Relaxed structures: P63/mmc Tl(10-10) on I41/amd HfSiO4(100)

4 cells of Tl(10-10) on 2 of HfSiO4(100), with [1-21-3] along [010]; the film is strained by +4.5% and −3.4% in the plane and +0.1% along its normal. The learned potential PET-MAD placed the film on the substrate, for up to three pairs of terminations. DFT then relaxed up to 6 Å on each side of the interface, with the rest of the substrate held and the rest of the film rigid, and the same atoms of each slab alone.

The interface (Hf24O96Si24Tl32), relaxed in r2SCAN+rVV10:
176
Lattice="0 6.557 0 -11.925 0 0 0 0 44.8" pbc="T T F"
O -6.214 0.001 7.056
O -0.252 0.001 7.056
O -7.203 3.277 7.056
O -1.241 3.277 7.056
O -8.563 1.182 8.109
O -2.6 1.182 8.109
O -10.816 2.094 8.107
O -4.853 2.094 8.107
Si -5.999 3.277 8.112
Si -0.037 3.277 8.112
O -10.817 4.462 8.107
O -4.854 4.462 8.107
O -8.564 5.371 8.107
O -2.601 5.371 8.107
Si -7.418 6.555 8.113
Si -1.455 6.555 8.113
Hf -8.875 3.277 8.29
Hf -2.912 3.277 8.29
Hf -10.506 6.556 8.289
Hf -4.543 6.556 8.289
O -6.978 3.279 9.462
O -1.015 3.279 9.462
O -6.438 6.555 9.461
O -0.475 6.555 9.461
O -9.338 3.279 10.309
O -3.375 3.279 10.309
O -10.043 6.555 10.309
O -4.08 6.555 10.309
Hf -5.984 0 11.513
Hf -0.022 0 11.513
O -7.882 1.214 11.524
O -1.919 1.214 11.524
O -11.498 2.063 11.525
O -5.535 2.063 11.525
Si -10.425 3.277 11.521
Hf -7.432 3.279 11.513
Si -4.463 3.277 11.521
Hf -1.469 3.279 11.513
O -11.497 4.492 11.525
O -5.534 4.492 11.525
O -7.881 5.342 11.524
O -1.919 5.342 11.524
Si -8.953 6.556 11.521
Si -2.991 6.556 11.521
O -10.021 0 12.736
O -4.058 0 12.736
O -9.358 3.279 12.736
O -3.395 3.279 12.736
O -6.376 0 13.588
O -0.414 0 13.588
O -7.039 3.279 13.588
O -1.077 3.279 13.588
Hf -10.434 0 14.801
Si -7.453 0 14.801
Hf -4.472 0 14.801
Si -1.491 0 14.801
O -8.53 1.213 14.801
O -2.567 1.213 14.801
O -10.848 2.065 14.801
O -4.886 2.065 14.801
Hf -8.944 3.279 14.801
Si -5.963 3.279 14.801
Hf -2.981 3.279 14.801
Si 0 3.279 14.801
O -10.848 4.492 14.801
O -4.886 4.492 14.801
O -8.53 5.344 14.801
O -2.567 5.344 14.801
O -6.376 0 16.015
O -0.414 0 16.015
O -7.039 3.279 16.015
O -1.077 3.279 16.015
O -10.021 0 16.867
O -4.058 0 16.867
O -9.358 3.279 16.867
O -3.395 3.279 16.867
Si -8.944 0 18.08
Hf -5.963 0 18.08
Si -2.981 0 18.08
Hf 0 0 18.08
O -7.867 1.213 18.08
O -1.904 1.213 18.08
O -11.511 2.065 18.08
O -5.549 2.065 18.08
Si -10.434 3.279 18.08
Hf -7.453 3.279 18.08
Si -4.472 3.279 18.08
Hf -1.491 3.279 18.08
O -11.511 4.492 18.08
O -5.549 4.492 18.08
O -7.867 5.344 18.08
O -1.904 5.344 18.08
O -10.021 0 19.293
O -4.058 0 19.293
O -9.358 3.279 19.293
O -3.395 3.279 19.293
O -6.376 0 20.145
O -0.414 0 20.145
O -7.039 3.279 20.145
O -1.077 3.279 20.145
Hf -10.42 0.002 21.355
Si -7.443 0.002 21.366
Hf -4.46 0.002 21.368
Si -1.486 0.002 21.357
O -8.517 1.217 21.357
O -2.557 1.217 21.357
O -10.861 2.065 21.358
O -4.896 2.065 21.358
Hf -8.959 3.28 21.355
Si -5.967 3.28 21.357
Hf -2.993 3.28 21.368
Si -0.011 3.28 21.366
O -10.861 4.495 21.357
O -4.896 4.496 21.36
O -8.517 5.344 21.357
O -2.557 5.343 21.36
O -6.361 0.004 22.584
O -0.402 0.004 22.572
O -7.052 3.281 22.573
O -1.093 3.28 22.584
O -9.987 0.001 23.404
O -4.011 0.01 23.421
O -9.392 3.287 23.404
O -3.442 3.278 23.422
Hf -11.882 0.006 24.591
Hf -5.928 0.005 24.641
Hf -7.497 3.283 24.592
Hf -1.526 3.286 24.642
Si -3.001 0.013 24.721
O -7.865 1.201 24.7
O -1.866 1.198 24.734
O -11.514 2.089 24.701
O -5.587 2.094 24.735
Si -10.4 3.291 24.705
Si -4.451 3.278 24.723
O -11.524 4.482 24.69
O -5.578 4.473 24.738
O -7.854 5.365 24.694
O -1.875 5.376 24.736
Si -8.977 6.555 24.704
O -4.159 0.014 25.837
O -9.23 3.295 25.817
O -3.293 3.283 25.839
O -10.149 6.552 25.816
Tl -6.75 0.023 27.884
Tl -0.718 3.274 27.884
Tl -9.721 1.654 28
Tl -3.751 4.957 28.006
Tl -6.646 3.288 28.487
Tl -0.72 6.532 28.502
Tl -3.661 1.684 28.615
Tl -9.628 4.939 28.564
Tl -8.102 1.066 30.777
Tl -11.23 2.66 30.786
Tl -2.145 4.288 30.775
Tl -5.266 5.968 30.773
Tl -2.185 0.946 31.695
Tl -5.117 2.689 31.694
Tl -8.135 4.269 31.677
Tl -11.072 5.949 31.68
Tl -6.76 0.234 33.692
Tl -9.741 1.873 33.692
Tl -0.798 3.512 33.692
Tl -3.779 5.152 33.692
Tl -0.795 0.231 34.693
Tl -3.777 1.87 34.693
Tl -6.758 3.51 34.693
Tl -9.739 5.149 34.693
Tl -8.249 1.051 36.719
Tl -11.23 2.69 36.719
Tl -2.286 4.329 36.719
Tl -5.267 5.968 36.719
Tl -2.28 1.051 37.683
Tl -5.261 2.69 37.683
Tl -8.242 4.33 37.683
Tl -11.223 5.969 37.683

The strained slab of P63/mmc Tl(10-10) alone (Tl32), relaxed in r2SCAN+rVV10:
32
Lattice="0 6.557 0 -11.925 0 0 0 0 23.04" pbc="T T F"
Tl -6.539 0.277 6.629
Tl -9.52 1.916 6.625
Tl -0.576 3.558 6.627
Tl -3.553 5.209 6.627
Tl -0.51 0.254 7.449
Tl -6.473 3.532 7.448
Tl -3.492 1.902 7.452
Tl -9.455 5.17 7.451
Tl -8.121 1.155 9.536
Tl -11.104 2.789 9.535
Tl -2.155 4.437 9.537
Tl -5.141 6.066 9.536
Tl -2.099 1.109 10.527
Tl -5.081 2.741 10.527
Tl -8.061 4.385 10.527
Tl -11.042 6.021 10.527
Tl -6.738 0.404 12.493
Tl -9.719 2.043 12.493
Tl -0.775 3.683 12.493
Tl -3.757 5.322 12.493
Tl -0.773 0.401 13.495
Tl -3.754 2.04 13.495
Tl -6.736 3.679 13.495
Tl -9.717 5.319 13.495
Tl -8.226 1.221 15.521
Tl -11.208 2.86 15.521
Tl -2.264 4.499 15.521
Tl -5.245 6.138 15.521
Tl -2.257 1.221 16.484
Tl -5.239 2.86 16.484
Tl -8.22 4.5 16.484
Tl -11.201 6.139 16.484
